Relaxed structures: Fm-3m NaCl(110) on P42/mnm ZnF2(100)

2 cells of NaCl(110) on 3 of ZnF2(100), with [001] along [01-1]; the film is strained by +3.3% and −2.3% in the plane and +0.1% along its normal. The learned potential PET-MAD placed the film on the substrate, for up to three pairs of terminations. DFT then relaxed up to 6 Å on each side of the interface, with the rest of the substrate held and the rest of the film rigid, and the same atoms of each slab alone.

The interface (20 Cl, 48 F, 20 Na and 24 Zn atoms), relaxed in r2SCAN+rVV10:
112
Lattice="3.132 4.683 0 -6.264 4.683 0 0 0 51.2" pbc="T T F"
F -0.003 1.724 6.841
F -3.135 6.407 6.841
F -0.003 6.407 6.841
Zn -1.568 2.306 7.814
Zn -4.7 6.989 7.814
Zn -1.568 6.989 7.814
F -3.133 3.37 8.691
F -0.001 3.37 8.691
F -3.133 8.053 8.691
F -4.697 5.656 9.304
F -1.565 5.656 9.304
F 1.568 5.656 9.304
Zn 0.001 0.006 10.189
Zn -3.131 4.689 10.189
Zn 0.001 4.689 10.189
F -4.696 3.748 11.092
F -1.564 3.747 11.092
F 1.568 3.747 11.092
F 0 1.41 11.627
F -3.132 6.093 11.627
F 0 6.093 11.627
Zn -1.566 2.341 12.534
Zn 1.566 2.341 12.534
Zn -1.566 7.024 12.534
F -3.132 3.265 13.457
F 0 3.265 13.457
F -3.132 7.948 13.457
F -4.698 5.606 13.952
F -1.566 5.606 13.952
F 1.566 5.606 13.952
Zn 0 0 14.875
Zn -3.132 4.683 14.875
Zn 0 4.683 14.875
F -4.698 3.76 15.799
F -1.566 3.759 15.799
F 1.566 3.759 15.799
F 0 1.418 16.293
F -3.132 6.101 16.293
F 0 6.101 16.293
Zn -1.566 2.341 17.217
Zn 1.566 2.341 17.217
Zn -1.566 7.024 17.217
F -3.132 3.265 18.14
F 0 3.265 18.14
F -3.132 7.948 18.14
F -4.698 5.606 18.635
F -1.566 5.606 18.635
F 1.566 5.606 18.635
Zn 0 0 19.558
Zn -3.132 4.683 19.558
Zn 0 4.683 19.558
F 1.555 3.73 20.425
F -1.546 3.713 20.453
F -4.703 3.765 20.459
F -0.005 6.045 21.032
F -3.073 6.109 20.973
F -0.045 1.353 21.056
Zn -4.688 7.023 21.799
Zn -1.54 7.061 21.941
Zn -1.606 2.328 21.955
F -3.113 3.396 22.662
F -3.169 8.046 22.715
F 0.015 3.188 22.858
F -4.561 5.755 23.291
F 1.438 5.501 23.442
F -1.52 5.706 23.451
Zn -6.143 4.778 24.037
Zn -0.13 4.537 24.299
Zn -3.121 4.779 24.332
F -4.645 3.663 24.829
F -1.746 3.521 24.918
F 0.039 0.978 25.673
Cl -3.093 6.176 26.398
Cl 0.452 4.474 26.521
Na -1.393 2.207 26.64
Na -4.991 4.205 26.872
Na -1.496 5.392 28.491
Na 1.629 2.974 28.574
Cl -3.123 3.076 28.595
Cl -0.018 0.753 28.816
Cl 0.006 4.22 30.545
Na -1.597 1.904 30.62
Na -4.646 4.249 30.617
Cl -3.062 6.574 30.551
Cl 0.024 0.726 32.565
Cl -3.108 3.067 32.565
Na 1.59 3.067 32.565
Na -1.542 5.409 32.565
Na -1.542 1.896 34.529
Na -4.674 4.238 34.529
Cl 0.024 4.238 34.529
Cl -3.108 6.579 34.529
Cl 0.024 0.726 36.493
Cl -3.108 3.067 36.493
Na 1.59 3.067 36.493
Na -1.542 5.409 36.493
Na -1.542 1.896 38.457
Na -4.674 4.238 38.457
Cl 0.024 4.238 38.457
Cl -3.108 6.579 38.457
Cl 0.024 0.726 40.436
Cl -3.108 3.068 40.436
Na 1.586 3.067 40.39
Na -1.546 5.409 40.39
Cl 0.022 4.239 42.365
Cl -3.11 6.581 42.365
Na -1.54 1.9 42.454
Na -4.672 4.241 42.454
Na 1.588 3.07 44.177
Na -1.545 5.412 44.177
Cl 0.023 0.725 44.367
Cl -3.109 3.067 44.367

The strained slab of Fm-3m NaCl(110) alone (20 Cl and 20 Na atoms), relaxed in r2SCAN+rVV10:
40
Lattice="3.132 4.683 0 -6.264 4.683 0 0 0 30.72" pbc="T T F"
Cl 0.035 4.247 6.506
Cl -3.102 6.576 6.502
Na -1.537 1.911 6.694
Na -4.676 4.237 6.691
Na 1.6 3.076 8.411
Na -1.538 5.413 8.414
Cl 0.032 0.735 8.507
Cl -3.104 3.075 8.508
Cl 0.031 4.244 10.44
Cl -3.096 6.593 10.439
Na -1.54 1.899 10.485
Na -4.659 4.256 10.484
Cl 0.036 0.737 12.416
Cl -3.096 3.078 12.416
Na 1.602 3.078 12.416
Na -1.53 5.42 12.416
Na -1.53 1.908 14.38
Na -4.662 4.249 14.38
Cl 0.036 4.249 14.38
Cl -3.096 6.59 14.38
Cl 0.036 0.737 16.344
Cl -3.096 3.078 16.344
Na 1.602 3.078 16.344
Na -1.53 5.42 16.344
Na -1.53 1.908 18.307
Na -4.662 4.249 18.307
Cl 0.036 4.249 18.307
Cl -3.096 6.59 18.307
Na 1.598 3.078 20.24
Na -1.534 5.42 20.24
Cl 0.036 0.737 20.287
Cl -3.096 3.079 20.287
Cl 0.035 4.25 22.216
Cl -3.097 6.592 22.216
Na -1.527 1.911 22.305
Na -4.659 4.252 22.305
Na 1.6 3.081 24.027
Na -1.532 5.423 24.027
Cl 0.035 0.736 24.218
Cl -3.097 3.078 24.218
